Relaxed structures: P63/mmc WSe2(0001) on Amm2 BaTiO3(100)

5 cells of WSe2(0001) on 3 of BaTiO3(100), with [1-100] along [001]; the film is strained by +3.1% and −0.5% in the plane and −0.2% along its normal. The learned potential PET-MAD placed the film on the substrate, for up to three pairs of terminations. DFT then relaxed up to 6 Å on each side of the interface, with the rest of the substrate held and the rest of the film rigid, and the same atoms of each slab alone.

The interface (15 Ba, 45 O, 40 Se, 15 Ti and 20 W atoms), relaxed in r2SCAN+rVV10:
135
Lattice="4.024 4.0134 0 -8.0162 4.0134 0 0 0 57.6" pbc="T T F"
O -3.857 2.098 6.799
O 0.157 2.098 6.799
O -5.915 4.159 6.8
O -1.902 4.159 6.8
O 2.112 4.159 6.8
O -3.846 6.111 6.799
Ti -2.057 1.95 6.92
Ti 1.956 1.95 6.92
Ti -2.047 5.963 6.92
Ba -8.008 4.019 8.717
Ba -3.995 4.019 8.717
Ba 0.019 4.02 8.717
O -1.939 2.068 8.799
O -5.942 6.081 8.799
O -1.928 6.081 8.799
Ti -2.062 1.947 10.802
Ti 1.951 1.947 10.802
O -3.906 2.064 10.785
O 0.108 2.065 10.785
O -5.95 4.114 10.786
O -1.936 4.114 10.786
O 2.077 4.114 10.786
Ti -2.051 5.961 10.802
O -3.895 6.078 10.785
Ba 0.005 0.005 12.766
O -1.946 2.062 12.766
O 2.067 2.062 12.766
Ba -3.998 4.019 12.766
Ba 0.016 4.019 12.766
O -1.936 6.075 12.766
Ti -2.043 1.965 14.752
Ti 1.97 1.965 14.752
O -3.927 2.055 14.752
O 0.087 2.055 14.752
O -5.961 4.095 14.752
O -1.947 4.095 14.752
O 2.066 4.095 14.752
Ti -2.032 5.979 14.752
O -3.916 6.069 14.752
Ba 0.005 0.005 16.738
O -1.946 2.062 16.738
O 2.067 2.062 16.738
Ba -3.998 4.019 16.738
Ba 0.016 4.019 16.738
O -1.936 6.075 16.738
Ti -2.043 1.965 18.724
Ti 1.97 1.965 18.724
O -3.927 2.055 18.724
O 0.087 2.055 18.724
O -5.961 4.095 18.724
O -1.947 4.095 18.724
O 2.066 4.095 18.724
Ti -2.032 5.979 18.724
O -3.916 6.069 18.724
Ba 0.007 0.009 20.688
O -1.946 2.061 20.688
O 2.066 2.06 20.688
Ba -3.996 4.022 20.688
Ba 0.018 4.023 20.688
O -1.937 6.073 20.688
O -3.938 2.049 22.714
Ti -2.03 1.987 22.741
O 0.074 2.05 22.72
Ti 1.981 1.985 22.742
O -5.966 4.079 22.717
O -1.951 4.078 22.72
O 2.062 4.079 22.713
Ti -2.021 5.998 22.742
O -3.928 6.061 22.716
Ba -0.002 0.005 24.591
O -1.95 2.055 24.626
Ba -4.004 4.017 24.591
Ba 0.021 4.029 24.593
O -5.944 6.076 24.624
O -1.932 6.077 24.624
Se -4.199 2.249 27.857
Se -0.988 3.047 27.865
Se 2.231 3.851 27.856
Se -6.586 4.658 27.859
Se -3.384 5.471 27.859
W -0.44 1.187 29.51
W -2.847 3.6 29.51
W 0.37 4.401 29.51
W -5.246 6.007 29.511
W -2.032 6.808 29.511
Se -4.194 2.25 31.162
Se -0.983 3.053 31.159
Se 2.231 3.856 31.162
Se -6.596 4.658 31.164
Se -3.384 5.462 31.163
Se -2.371 1.661 34.465
Se 0.842 2.464 34.465
Se -4.773 4.07 34.465
Se -1.56 4.872 34.465
Se -3.962 7.28 34.465
W -0.509 1.117 36.118
W -2.911 3.525 36.118
W 0.302 4.327 36.118
W -5.312 5.933 36.118
W -2.099 6.735 36.118
Se -2.372 1.662 37.772
Se 0.841 2.465 37.772
Se -4.774 4.07 37.772
Se -1.561 4.873 37.772
Se -3.963 7.281 37.772
Se -0.505 1.113 40.988
Se -2.907 3.521 40.988
Se 0.306 4.324 40.988
Se -5.309 5.929 40.988
Se -2.096 6.732 40.988
W -2.367 1.659 42.64
W 0.846 2.461 42.64
W -4.769 4.067 42.64
W -1.556 4.869 42.64
W -3.958 7.278 42.64
Se -0.504 1.113 44.292
Se -2.905 3.521 44.292
Se 0.307 4.324 44.292
Se -5.307 5.929 44.292
Se -2.094 6.732 44.292
Se -2.36 1.676 47.618
Se 0.853 2.479 47.618
Se -4.762 4.084 47.618
Se -1.549 4.887 47.618
Se -3.951 7.295 47.618
W -0.498 1.132 49.265
W -2.9 3.54 49.265
W 0.313 4.342 49.265
W -5.302 5.948 49.265
W -2.089 6.75 49.265
Se -2.36 1.676 50.915
Se 0.853 2.478 50.915
Se -4.761 4.084 50.915
Se -1.549 4.886 50.915
Se -3.95 7.294 50.915

The strained slab of P63/mmc WSe2(0001) alone (40 Se and 20 W atoms), relaxed in r2SCAN+rVV10:
60
Lattice="4.024 4.0134 0 -8.0162 4.0134 0 0 0 36" pbc="T T F"
Se -4.189 2.263 6.485
Se -0.976 3.066 6.485
Se 2.237 3.868 6.485
Se -6.591 4.671 6.485
Se -3.378 5.474 6.485
W -0.436 1.203 8.135
W -2.838 3.611 8.135
W 0.375 4.413 8.135
W -5.24 6.019 8.135
W -2.027 6.821 8.135
Se -4.189 2.263 9.783
Se -0.976 3.066 9.783
Se 2.237 3.869 9.783
Se -6.59 4.671 9.783
Se -3.377 5.474 9.783
Se -2.321 1.713 13.026
Se 0.892 2.516 13.026
Se -4.722 4.121 13.026
Se -1.51 4.924 13.026
Se -3.911 7.332 13.026
W -0.458 1.168 14.679
W -2.86 3.576 14.679
W 0.353 4.379 14.679
W -5.262 5.984 14.679
W -2.049 6.787 14.679
Se -2.322 1.713 16.332
Se 0.891 2.516 16.332
Se -4.723 4.122 16.332
Se -1.511 4.924 16.332
Se -3.912 7.332 16.332
Se -0.455 1.165 19.549
Se -2.856 3.573 19.549
Se 0.356 4.375 19.549
Se -5.258 5.981 19.549
Se -2.045 6.783 19.549
W -2.317 1.71 21.2
W 0.896 2.513 21.2
W -4.718 4.118 21.2
W -1.506 4.921 21.2
W -3.907 7.329 21.2
Se -0.453 1.164 22.852
Se -2.855 3.572 22.852
Se 0.358 4.375 22.852
Se -5.256 5.98 22.852
Se -2.044 6.783 22.852
Se -2.31 1.728 26.178
Se 0.903 2.53 26.178
Se -4.711 4.136 26.178
Se -1.498 4.938 26.178
Se -3.9 7.346 26.178
W -0.448 1.183 27.825
W -2.849 3.591 27.825
W 0.363 4.394 27.825
W -5.251 5.999 27.825
W -2.038 6.802 27.825
Se -2.309 1.727 29.475
Se 0.904 2.53 29.475
Se -4.711 4.135 29.475
Se -1.498 4.938 29.475
Se -3.9 7.346 29.475
